Relaxed structures: R-3c NdAlO3(11-20) on Pnma YFeO3(100)

1 cell of NdAlO3(11-20) on 1 of YFeO3(100), with [1-10-1] along [001]; the film is strained by +1.2% and −0.6% in the plane and −0.7% along its normal. The learned potential PET-MAD placed the film on the substrate, for up to three pairs of terminations. DFT then relaxed up to 6 Å on each side of the interface, with the rest of the substrate held and the rest of the film rigid, and the same atoms of each slab alone.

The interface (14 Al, 16 Fe, 14 Nd, 90 O and 16 Y atoms), relaxed in r2SCAN+rVV10:
150
Lattice="5.2531 0 0 0 7.5678 0 0 0 53.76" pbc="T T F"
O 4.383 0.147 6.872
O 4.384 3.639 6.872
O 2.104 1.893 7.486
Y 5.132 5.677 7.495
Fe 2.768 0.129 7.843
Fe 2.768 3.657 7.842
O 2.956 5.675 7.817
Y 5.227 1.895 7.971
O 1.089 4.178 8.814
O 1.091 7.174 8.814
O 3.648 0.385 9.519
O 3.651 3.394 9.517
Y 2.499 5.676 10.111
O 0.587 1.892 10.268
Fe 0.037 0.031 10.495
Fe 0.037 3.754 10.496
O 4.733 5.676 10.615
Y 2.74 1.891 10.91
O 1.603 4.21 11.62
O 1.602 7.141 11.62
O 4.244 0.429 12.186
O 4.244 3.355 12.186
Y 0.099 5.676 12.886
O 2.045 1.892 13.061
Fe 2.627 0 13.278
Fe 2.627 3.784 13.278
O 3.208 5.676 13.495
Y 5.154 1.892 13.67
O 1.009 4.213 14.371
O 1.009 7.139 14.371
O 3.636 0.429 14.98
O 3.636 3.355 14.98
Y 2.527 5.676 15.68
O 0.582 1.892 15.855
Fe 0 0 16.073
Fe 0 3.784 16.073
O 4.672 5.676 16.29
Y 2.726 1.892 16.465
O 1.617 4.213 17.165
O 1.617 7.139 17.165
O 4.244 0.429 17.774
O 4.244 3.355 17.774
Y 0.099 5.676 18.474
O 2.045 1.892 18.65
Fe 2.627 0 18.867
Fe 2.627 3.784 18.867
O 3.208 5.676 19.084
Y 5.154 1.892 19.259
O 1.009 4.213 19.959
O 1.009 7.139 19.959
O 3.636 0.429 20.568
O 3.636 3.355 20.568
Y 2.527 5.676 21.269
O 0.582 1.892 21.444
Fe 0 0 21.661
Fe 0 3.784 21.661
O 4.672 5.676 21.878
Y 2.726 1.892 22.053
O 1.617 4.213 22.754
O 1.617 7.139 22.754
O 4.25 0.432 23.346
O 4.249 3.355 23.349
Y 0.105 5.675 24.058
O 2.043 1.894 24.234
Fe 2.637 3.797 24.44
Fe 2.638 7.557 24.436
O 3.22 5.676 24.698
Y 5.156 1.896 24.825
O 1.034 4.218 25.538
O 1.036 7.13 25.544
O 3.653 0.449 26.071
O 3.661 3.346 26.091
Y 2.535 5.68 26.913
O 0.551 1.89 27.075
Fe 5.252 3.819 27.186
Fe 5.237 7.533 27.172
O 4.718 5.673 27.396
Y 2.728 1.904 27.551
O 1.628 4.119 28.347
O 1.57 7.216 28.414
O 4.101 0.346 28.717
O 4.153 3.467 28.807
Nd 0.104 5.682 29.806
O 2.357 1.883 29.854
Al 2.689 3.809 29.915
Al 2.717 7.525 29.9
Nd 0.022 1.883 30.086
O 2.989 5.662 30.061
O 1.197 3.919 31.045
O 3.979 0.213 31.247
O 1.365 7.419 31.226
O 3.815 3.544 31.426
O 5.127 5.65 32.488
Nd 2.677 5.654 32.521
Nd 2.661 1.824 32.595
O 0.212 1.87 32.637
Al 0.05 3.793 32.563
Al 0.009 7.51 32.564
O 1.537 3.884 33.7
O 3.846 7.531 33.774
O 1.225 7.425 33.992
O 4.173 3.754 34.072
O 2.667 1.856 35.089
Nd 0.038 1.857 35.199
Al 2.664 3.748 35.206
Nd 0.037 5.641 35.212
Al 2.665 7.532 35.206
O 2.662 5.64 35.323
O 4.148 0.008 36.355
O 1.18 3.703 36.355
O 1.522 0.009 36.697
O 3.808 3.704 36.697
O 0.041 5.64 37.729
Al 0.038 3.748 37.846
Nd 2.665 5.641 37.839
Al 0.038 7.532 37.846
Nd 2.664 1.857 37.853
O 0.035 1.856 37.963
O 1.522 3.792 38.995
O 3.807 7.487 38.995
O 4.148 3.793 39.338
O 1.182 7.488 39.337
O 2.667 1.856 40.369
Nd 0.038 1.857 40.479
Al 2.664 3.748 40.486
Nd 0.037 5.641 40.493
Al 2.665 7.532 40.486
O 2.662 5.64 40.603
O 4.135 0.013 41.65
O 1.193 3.696 41.651
O 1.502 0.018 41.993
O 3.827 3.696 41.993
O 0.041 5.64 43.107
Nd 2.664 5.641 43.15
O 0.036 1.855 43.241
Nd 2.665 1.858 43.168
Al 0.026 3.742 43.171
Al 0.05 7.537 43.173
O 1.501 3.78 44.25
O 3.827 7.496 44.251
O 4.092 3.781 44.768
O 1.235 7.5 44.773
O 2.667 1.857 45.848
Al 2.466 3.76 45.765
Al 2.862 7.52 45.766
Nd 0.038 1.859 45.913
Nd 0.037 5.641 45.949
O 2.663 5.638 45.934
O 1.023 3.735 46.874
O 4.301 7.545 46.878

The strained slab of R-3c NdAlO3(11-20) alone (14 Al, 14 Nd and 42 O atoms), relaxed in r2SCAN+rVV10:
70
Lattice="5.2531 0 0 0 7.5678 0 0 0 32" pbc="T T F"
O 4.326 3.778 7.067
O 1.019 7.531 7.068
Nd 0.046 1.87 7.996
O 2.674 1.87 8.009
Nd 0.046 5.654 8.029
Al 2.873 3.747 8.139
O 2.672 5.654 8.107
Al 2.472 7.562 8.14
O 4.142 0.015 9.085
O 1.204 3.724 9.085
O 1.558 0.018 9.687
O 3.788 3.724 9.687
O 0.048 5.654 10.605
Nd 2.673 1.87 10.728
Al 0.059 3.768 10.706
Nd 2.673 5.654 10.7
Al 0.034 7.54 10.706
O 0.044 1.87 10.768
O 1.56 3.819 11.822
O 3.786 7.487 11.822
O 4.203 3.82 12.251
O 1.143 7.492 12.251
O 2.676 1.871 13.243
Nd 0.047 1.871 13.353
Al 2.673 3.762 13.36
Nd 0.046 5.655 13.366
Al 2.673 7.547 13.36
O 2.67 5.654 13.477
O 4.157 0.023 14.509
O 1.189 3.717 14.508
O 1.53 0.023 14.851
O 3.817 3.718 14.851
O 0.049 5.655 15.883
Nd 2.672 1.871 16.007
Al 0.047 3.763 16
Nd 2.673 5.655 15.993
Al 0.046 7.546 16
O 0.044 1.87 16.117
O 1.53 3.807 17.149
O 3.815 7.501 17.149
O 4.157 3.807 17.491
O 1.19 7.502 17.491
O 2.676 1.871 18.523
Nd 0.047 1.871 18.633
Al 2.673 3.762 18.64
Nd 0.046 5.655 18.647
Al 2.673 7.547 18.64
O 2.67 5.654 18.757
O 4.144 0.027 19.803
O 1.202 3.71 19.804
O 1.511 0.033 20.147
O 3.835 3.71 20.147
Nd 2.673 1.872 21.322
Al 0.034 3.757 21.325
O 0.049 5.655 21.261
Nd 2.673 5.655 21.304
Al 0.059 7.551 21.327
O 0.045 1.87 21.395
O 1.51 3.794 22.404
O 3.836 7.511 22.405
O 4.101 3.795 22.922
O 1.244 7.515 22.927
Al 2.475 3.775 23.919
Al 2.871 7.534 23.92
O 2.675 1.872 24.002
Nd 0.046 1.874 24.067
Nd 0.046 5.655 24.103
O 2.672 5.653 24.087
O 1.032 3.749 25.028
O 4.31 7.56 25.032
